Relaxed structures: P-3m1 La2O3(0001) on P4/nmm ThOSe(001)

6 cells of La2O3(0001) on 5 of ThOSe(001), with [11-20] along [100]; the film is strained by +2.7% and −1.2% in the plane and −0.8% along its normal. The learned potential PET-MAD placed the film on the substrate, for up to three pairs of terminations. DFT then relaxed up to 6 Å on each side of the interface, with the rest of the substrate held and the rest of the film rigid, and the same atoms of each slab alone.

The interface (36 La, 94 O, 40 Se and 40 Th atoms), relaxed in r2SCAN+rVV10:
210
Lattice="4.0301 0 0 0 20.1503 0 0 0 60.48" pbc="T T F"
Se 2.012 0.003 7.64
Se 2.012 4.033 7.64
Se 2.012 8.063 7.64
Se 2.012 12.093 7.64
Se 2.012 16.123 7.64
Th 0 2.014 8.924
Th 0 6.044 8.924
Th 0 10.074 8.924
Th 0 14.104 8.924
Th 0 18.134 8.924
O 0.004 -0.001 10.218
O 2.018 2.016 10.219
O 0.004 4.029 10.218
O 2.018 6.046 10.219
O 0.004 8.059 10.218
O 2.018 10.076 10.219
O 0.004 12.089 10.218
O 2.018 14.106 10.219
O 0.004 16.12 10.218
O 2.018 18.136 10.219
Th 2.015 0.001 11.541
Th 2.015 4.031 11.541
Th 2.015 8.062 11.541
Th 2.015 12.092 11.541
Th 2.015 16.122 11.541
Se 0 2.015 12.749
Se 0 6.045 12.749
Se 0 10.075 12.749
Se 0 14.105 12.749
Se 0 18.135 12.749
Se 2.015 0 14.691
Se 2.015 4.03 14.691
Se 2.015 8.06 14.691
Se 2.015 12.09 14.691
Se 2.015 16.12 14.691
Th 0 2.015 15.914
Th 0 6.045 15.914
Th 0 10.075 15.914
Th 0 14.105 15.914
Th 0 18.135 15.914
O 0 0 17.241
O 2.015 2.015 17.241
O 0 4.03 17.241
O 2.015 6.045 17.241
O 0 8.06 17.241
O 2.015 10.075 17.241
O 0 12.09 17.241
O 2.015 14.105 17.241
O 0 16.12 17.241
O 2.015 18.135 17.241
Th 2.015 0 18.567
Th 2.015 4.03 18.567
Th 2.015 8.06 18.567
Th 2.015 12.09 18.567
Th 2.015 16.12 18.567
Se 0 2.015 19.79
Se 0 6.045 19.79
Se 0 10.075 19.79
Se 0 14.105 19.79
Se 0 18.135 19.79
Se 2.015 0 21.732
Se 2.015 4.03 21.732
Se 2.015 8.06 21.732
Se 2.015 12.09 21.732
Se 2.015 16.12 21.732
Th 0 2.015 22.956
Th 0 6.045 22.956
Th 0 10.075 22.956
Th 0 14.105 22.956
Th 0 18.135 22.956
O 0 0 24.282
O 2.015 2.015 24.282
O 0 4.03 24.282
O 2.015 6.045 24.282
O 0 8.06 24.282
O 2.015 10.075 24.282
O 0 12.09 24.282
O 2.015 14.105 24.282
O 0 16.12 24.282
O 2.015 18.135 24.282
Th 2.015 0 25.608
Th 2.015 4.03 25.608
Th 2.015 8.06 25.608
Th 2.015 12.09 25.608
Th 2.015 16.12 25.608
Se 0 2.015 26.832
Se 0 6.045 26.832
Se 0 10.075 26.832
Se 0 14.105 26.832
Se 0 18.135 26.832
Se 2.015 0 28.774
Se 2.015 4.03 28.774
Se 2.015 8.06 28.774
Se 2.015 12.09 28.774
Se 2.015 16.12 28.774
Th 0.006 2.021 29.989
Th 4.029 6.057 29.995
Th 4.029 10.08 30.002
Th 0.003 14.092 30
Th 4.023 18.125 29.986
O 4.029 0 31.318
O 2.037 2.017 31.307
O 0.006 4.035 31.32
O 2.009 6.045 31.313
O 4.026 8.062 31.309
O 2.01 10.075 31.318
O 0.004 12.086 31.31
O 2.03 14.101 31.312
O 4.025 16.116 31.308
O 1.99 18.136 31.303
Th 2.015 -0.002 32.608
Th 2.015 4.042 32.625
Th 2.021 8.067 32.64
Th 2.011 16.11 32.623
Th 2.01 12.084 32.656
Se 0.083 2.021 33.927
Se 3.998 6.07 33.916
Se 4.022 10.075 33.892
Se 0.048 14.088 33.888
Se 3.942 18.113 33.907
O 1.19 11.826 36.427
O 2.928 8.38 36.494
O 1.154 5.003 36.646
O 2.957 15.227 36.593
O 2.991 1.696 36.834
O 1.132 18.561 36.753
La 0.949 7.32 37.131
La 3.157 10.703 37.069
La 0.978 14.084 37.126
La 3.124 17.458 37.239
La 0.997 0.646 37.337
La 3.141 3.982 37.258
O 0.934 9.512 38.587
O 3.177 12.821 38.598
O 3.151 6.165 38.673
O 0.976 16.181 38.706
O 1.003 2.823 38.781
O 3.113 19.553 38.791
La 3.07 8.327 40.141
La 1.039 11.675 40.134
La 3.071 15.036 40.145
La 3.059 1.622 40.179
La 1.056 4.975 40.169
La 1.052 18.396 40.169
O 1.05 0.532 40.81
O 3.067 3.912 40.819
O 1.055 7.273 40.795
O 3.057 10.602 40.788
O 1.057 13.936 40.791
O 3.062 17.293 40.812
O 3.064 1.592 42.587
O 1.05 4.951 42.587
O 3.064 8.309 42.587
O 1.05 11.667 42.587
O 3.064 15.026 42.587
O 1.05 18.384 42.587
La 1.052 0.517 43.231
La 3.067 3.876 43.231
La 1.052 7.234 43.231
La 3.067 10.592 43.231
La 1.052 13.951 43.231
La 3.067 17.309 43.231
O 1.049 2.724 44.711
O 3.064 6.082 44.711
O 1.049 9.441 44.711
O 3.064 12.799 44.711
O 1.049 16.158 44.711
O 3.064 19.516 44.711
La 3.067 1.576 46.187
La 1.052 4.934 46.187
La 3.067 8.293 46.187
La 1.052 11.651 46.187
La 3.067 15.01 46.187
La 1.052 18.368 46.187
O 1.052 0.501 46.835
O 3.068 3.859 46.835
O 1.052 7.217 46.835
O 3.068 10.576 46.835
O 1.052 13.934 46.835
O 3.068 17.293 46.835
O 3.067 1.566 48.598
O 1.052 4.924 48.598
O 3.067 8.283 48.598
O 1.052 11.641 48.598
O 3.067 14.999 48.598
O 1.052 18.358 48.598
La 1.051 0.49 49.261
La 3.066 3.849 49.261
La 1.051 7.207 49.261
La 3.066 10.566 49.261
La 1.051 13.924 49.261
La 3.066 17.282 49.261
O 1.055 2.672 50.742
O 3.07 6.03 50.742
O 1.055 9.388 50.742
O 3.07 12.747 50.742
O 1.055 16.105 50.742
O 3.07 19.463 50.742
La 3.068 1.442 52.273
La 1.053 4.8 52.273
La 3.068 8.159 52.273
La 1.053 11.517 52.273
La 3.068 14.875 52.273
La 1.053 18.234 52.273
O 1.055 0.364 52.882
O 3.07 3.723 52.882
O 1.055 7.081 52.882
O 3.07 10.44 52.882
O 1.055 13.798 52.882
O 3.07 17.156 52.882

The strained slab of P-3m1 La2O3(0001) alone (36 La and 54 O atoms), relaxed in r2SCAN+rVV10:
90
Lattice="4.0301 0 0 0 20.1503 0 0 0 30.24" pbc="T T F"
O 3.061 1.708 7.003
O 1.047 5.066 7.004
O 3.062 8.425 7.003
O 1.046 11.783 7.003
O 3.062 15.142 7.002
O 1.047 18.5 7.002
La 1.047 0.624 7.592
La 3.062 3.983 7.593
La 1.048 7.342 7.593
La 3.062 10.7 7.593
La 1.046 14.058 7.593
La 3.063 17.415 7.592
O 1.046 2.774 9.09
O 3.06 6.133 9.09
O 1.045 9.49 9.09
O 3.06 12.849 9.089
O 1.047 16.207 9.089
O 3.06 19.566 9.09
La 3.062 1.597 10.562
La 1.047 4.955 10.562
La 3.063 8.314 10.562
La 1.047 11.672 10.562
La 3.062 15.031 10.562
La 1.047 18.39 10.562
O 1.046 0.516 11.207
O 3.062 3.875 11.207
O 1.047 7.233 11.207
O 3.062 10.592 11.207
O 1.046 13.95 11.207
O 3.062 17.308 11.207
O 3.061 1.578 12.995
O 1.046 4.936 12.995
O 3.061 8.294 12.995
O 1.046 11.653 12.995
O 3.061 15.011 12.995
O 1.046 18.369 12.995
La 1.048 0.502 13.639
La 3.063 3.861 13.639
La 1.048 7.219 13.639
La 3.063 10.578 13.639
La 1.048 13.936 13.639
La 3.063 17.294 13.639
O 1.045 2.709 15.12
O 3.06 6.068 15.12
O 1.045 9.426 15.12
O 3.06 12.784 15.12
O 1.045 16.143 15.12
O 3.06 19.501 15.12
La 3.064 1.561 16.595
La 1.049 4.92 16.595
La 3.064 8.278 16.595
La 1.049 11.636 16.595
La 3.064 14.995 16.595
La 1.049 18.353 16.595
O 1.049 0.486 17.244
O 3.064 3.844 17.244
O 1.049 7.203 17.244
O 3.064 10.561 17.244
O 1.049 13.919 17.244
O 3.064 17.278 17.244
O 3.063 1.551 19.006
O 1.048 4.91 19.006
O 3.063 8.268 19.006
O 1.048 11.626 19.006
O 3.063 14.985 19.006
O 1.048 18.343 19.006
La 1.047 0.476 19.669
La 3.062 3.834 19.669
La 1.047 7.193 19.669
La 3.062 10.551 19.669
La 1.047 13.909 19.669
La 3.062 17.268 19.669
O 1.051 2.657 21.15
O 3.067 6.015 21.15
O 1.051 9.374 21.15
O 3.067 12.732 21.15
O 1.051 16.09 21.15
O 3.067 19.449 21.15
La 3.064 1.427 22.681
La 1.049 4.785 22.681
La 3.064 8.144 22.681
La 1.049 11.502 22.681
La 3.064 14.861 22.681
La 1.049 18.219 22.681
O 1.052 0.35 23.29
O 3.067 3.708 23.29
O 1.052 7.066 23.29
O 3.067 10.425 23.29
O 1.052 13.783 23.29
O 3.067 17.142 23.29
